Relaxed point defects in Rb2PdSe2 (Immm)

Each is one defect in a periodic cell, named by the atoms that it adds and removes. Nearby atoms may have rearranged, and its site needn't be the most stable one. Unless it was free, the lattice is the bulk crystal's, which may come from another functional.

One Se vacancy (Pd10Rb20Se19, charge +2), relaxed in r2SCAN+rVV10:
49
Lattice="-9.4654 -3.7947 -5.016 -7.5723 0 10.0321 -1.8931 11.3841 5.016" pbc="T T T"
Se -11.338 -1.598 -0.033
Se -7.556 -1.597 -0.021
Pd -1.919 -0.068 0.014
Pd -9.454 0.029 -0.016
Pd -5.682 0.021 0.002
Se -11.353 1.631 0.017
Se -3.704 1.604 -0.005
Se -7.558 1.656 0.009
Se -11.358 6.004 0.006
Rb -13.252 3.787 1.95
Rb -9.473 3.773 1.967
Rb -5.689 3.753 1.985
Rb -1.948 3.877 1.983
Rb -11.322 -0.017 3.061
Rb -7.562 0.002 3.073
Rb -3.816 0.005 3.12
Rb -11.376 7.536 3.114
Rb -7.566 7.573 3.089
Rb -3.779 7.591 3.077
Se -13.336 -2.198 5.002
Se -13.219 2.137 5.011
Pd -15.142 3.727 5.009
Pd -11.347 3.775 5.017
Pd -7.57 3.814 5.023
Pd -3.781 3.815 5.012
Se -13.269 5.369 5.005
Se -9.476 5.422 5.001
Se -5.679 5.439 5.006
Se -5.702 9.819 5.024
Se -9.437 2.172 5.053
Se -5.675 2.191 5.064
Rb -7.55 -0.058 6.913
Rb -11.349 -0.021 6.92
Rb -15.114 7.582 6.909
Rb -15.111 0.084 6.999
Rb -11.365 7.596 6.951
Rb -7.59 7.569 6.982
Rb -9.509 3.879 8.044
Rb -5.632 3.889 8.043
Rb -17.035 3.787 8.086
Rb -13.247 3.768 8.061
Se -7.587 5.894 10.039
Se -15.128 6.025 10.03
Se -11.408 5.962 10.035
Pd -17.014 7.529 10.024
Pd -9.477 7.54 10.033
Pd -13.247 7.609 10.029
Se -7.575 9.146 10.03
Se -11.343 9.195 10.024

One Se vacancy (Pd19Rb38Se37), relaxed in r2SCAN+rVV10:
94
Lattice="13.2515 3.7947 -5.016 11.3584 0 10.0321 9.4654 -11.3841 -5.016" pbc="T T T"
Rb 18.934 -7.583 -6.988
Rb 22.715 -7.585 -6.983
Se 13.196 -9.699 -5.02
Se 17.02 -9.742 -5.017
Se 13.26 -5.428 -5.012
Se 17.045 -5.416 -5.012
Se 20.829 -5.418 -5.026
Se 24.609 -5.417 -5.026
Pd 11.36 -3.824 -5.012
Pd 15.149 -3.793 -5.013
Pd 18.934 -3.788 -5.023
Pd 22.719 -3.788 -5.018
Se 13.236 -2.183 -5.016
Se 17.037 -2.161 -5.016
Se 20.828 -2.157 -5.02
Se 13.254 2.235 -5.014
Rb 7.551 -7.58 -3.055
Rb 11.382 -7.582 -3.058
Rb 15.151 -7.596 -3.074
Rb 18.937 -7.59 -3.069
Rb 22.722 -7.588 -3.065
Rb 26.514 -7.583 -3.072
Rb 7.57 0.001 -3.064
Rb 11.361 0.022 -3.078
Rb 15.134 0.017 -3.077
Rb 18.931 0.002 -3.059
Rb 30.297 -7.582 -3.043
Rb 5.674 -3.787 -1.949
Rb 9.458 -3.775 -1.947
Rb 13.253 -3.78 -1.943
Rb 17.035 -3.786 -1.946
Rb 20.83 -3.785 -1.949
Rb 24.612 -3.784 -1.95
Se 15.145 -9.21 0.002
Se 18.94 -9.213 0.015
Se 22.73 -9.213 0.016
Pd 13.253 -7.581 -0.006
Pd 17.041 -7.585 0.007
Pd 20.835 -7.583 -0.001
Pd 24.632 -7.581 0.008
Pd 28.451 -7.559 -0.004
Pd 32.231 -7.601 0.003
Se 11.358 -5.95 -0.005
Se 15.148 -5.957 0
Se 18.937 -5.957 0.001
Se 22.729 -5.955 0.002
Se 26.522 -5.951 -0.005
Se 30.353 -5.902 -0.001
Se 3.796 -1.638 0.002
Se 7.542 -1.6 0.005
Se 11.347 -1.616 -0.003
Se 15.141 -1.617 0.003
Se 18.933 -1.622 0.003
Se 22.722 -1.616 0.006
Pd 1.851 -0.013 -0.001
Pd 5.629 0.029 0.002
Pd 9.448 0.015 0
Pd 13.245 0.011 -0.007
Pd 17.038 0.007 0.001
Pd 20.826 0.008 0.003
Se 11.354 1.64 -0.008
Se 15.143 1.637 -0.003
Se 18.932 1.636 0.001
Rb 9.457 -3.774 1.95
Rb 17.035 -3.786 1.944
Rb 24.62 -3.788 1.948
Rb 28.393 -3.802 1.945
Rb 13.249 -3.784 1.95
Rb 20.831 -3.79 1.952
Rb 3.783 0.007 3.041
Rb 15.141 -7.594 3.074
Rb 18.911 -7.579 3.059
Rb 22.746 -7.581 3.059
Rb 26.516 -7.591 3.069
Rb 7.567 0.013 3.07
Rb 11.361 0.012 3.065
Rb 15.16 0.015 3.075
Rb 18.939 -0.002 3.067
Rb 22.72 0.023 3.081
Rb 26.493 0.021 3.081
Se 20.826 -5.476 5.02
Se 13.248 -5.409 5.022
Se 17.029 -5.427 5.015
Pd 11.36 -3.777 5.021
Pd 15.142 -3.787 5.017
Pd 18.933 -3.823 5.014
Se 9.466 -2.152 5.019
Se 17.057 -2.18 5.013
Se 20.829 -2.19 5.016
Se 13.257 -2.149 5.019
Se 17.074 2.194 5.014
Se 20.817 2.162 5.017
Rb 11.367 0.004 6.985
Rb 15.161 0.011 6.984

One Se vacancy (Pd19Rb38Se37, charge +1, atomic moments summing to 0.6 μB), relaxed in r2SCAN+rVV10:
94
Lattice="13.2515 3.7947 -5.016 11.3584 0 10.0321 9.4654 -11.3841 -5.016" pbc="T T T"
Rb 18.908 -7.587 -6.945
Rb 22.711 -7.626 -6.938
Se 17 -9.768 -5.018
Se 13.159 -9.736 -5.021
Se 13.262 -5.433 -5.012
Se 17.04 -5.419 -5.013
Se 20.825 -5.423 -5.036
Se 24.601 -5.423 -5.038
Pd 11.356 -3.831 -5.011
Pd 15.146 -3.797 -5.006
Pd 18.932 -3.791 -5.022
Pd 22.715 -3.791 -5.025
Se 13.232 -2.193 -5.016
Se 17.036 -2.165 -5.018
Se 20.823 -2.159 -5.011
Se 13.25 2.199 -5.013
Rb 15.15 -7.599 -3.067
Rb 18.93 -7.597 -3.066
Rb 22.708 -7.599 -3.062
Rb 26.492 -7.591 -3.081
Rb 30.275 -7.587 -3.089
Rb 7.583 -0.022 -3.068
Rb 11.363 -0.028 -3.067
Rb 15.131 -0.031 -3.062
Rb 7.536 -7.541 -3.032
Rb 11.395 -7.536 -3.031
Rb 18.923 -0.018 -3.048
Rb 5.663 -3.802 -1.955
Rb 20.826 -3.796 -1.952
Rb 24.613 -3.795 -1.957
Rb 9.456 -3.786 -1.945
Rb 13.253 -3.789 -1.938
Rb 17.033 -3.797 -1.948
Se 15.141 -9.216 -0.001
Se 18.943 -9.22 0.02
Se 22.731 -9.219 0.021
Pd 13.248 -7.589 -0.005
Pd 17.04 -7.595 0.004
Pd 20.835 -7.59 -0.006
Pd 24.632 -7.594 0.002
Pd 28.439 -7.585 -0.004
Pd 32.209 -7.623 0.004
Se 11.355 -5.956 0.004
Se 15.146 -5.97 -0.003
Se 18.936 -5.965 -0.013
Se 22.736 -5.967 -0.013
Se 26.533 -5.973 -0.005
Se 30.378 -5.946 -0.002
Se 3.751 -1.604 0.001
Se 7.522 -1.613 0.007
Se 11.335 -1.629 0.003
Se 15.134 -1.628 0.007
Se 18.927 -1.633 0.001
Se 22.72 -1.631 -0.001
Pd 1.859 -0.024 -0.001
Pd 5.628 0.004 0.003
Pd 9.437 -0.005 0.008
Pd 13.235 -0.004 0
Pd 17.033 -0.005 -0.001
Pd 20.823 -0.007 -0.002
Se 11.335 1.618 -0.007
Se 15.135 1.62 -0.002
Se 18.929 1.621 0.001
Rb 17.027 -3.793 1.94
Rb 20.825 -3.795 1.941
Rb 24.62 -3.793 1.939
Rb 28.388 -3.809 1.948
Rb 9.456 -3.789 1.958
Rb 13.246 -3.797 1.952
Rb 18.891 -7.535 3.03
Rb 22.751 -7.532 3.032
Rb 15.134 -7.598 3.064
Rb 26.502 -7.593 3.076
Rb 3.795 0 3.086
Rb 7.581 0.003 3.078
Rb 11.364 -0.002 3.06
Rb 15.15 -0.002 3.066
Rb 18.934 -0.024 3.052
Rb 22.715 -0.023 3.062
Rb 26.483 -0.028 3.065
Se 20.822 -5.481 5.018
Se 13.248 -5.425 5.015
Se 17.024 -5.438 5.014
Pd 11.358 -3.795 5.012
Pd 15.139 -3.801 5.009
Pd 18.928 -3.832 5.011
Se 9.463 -2.17 5.02
Se 13.255 -2.167 5.019
Se 17.054 -2.191 5.012
Se 20.821 -2.199 5.013
Se 17.081 2.183 5.015
Se 20.847 2.189 5.016
Rb 11.36 -0.036 6.94
Rb 15.171 0.001 6.942
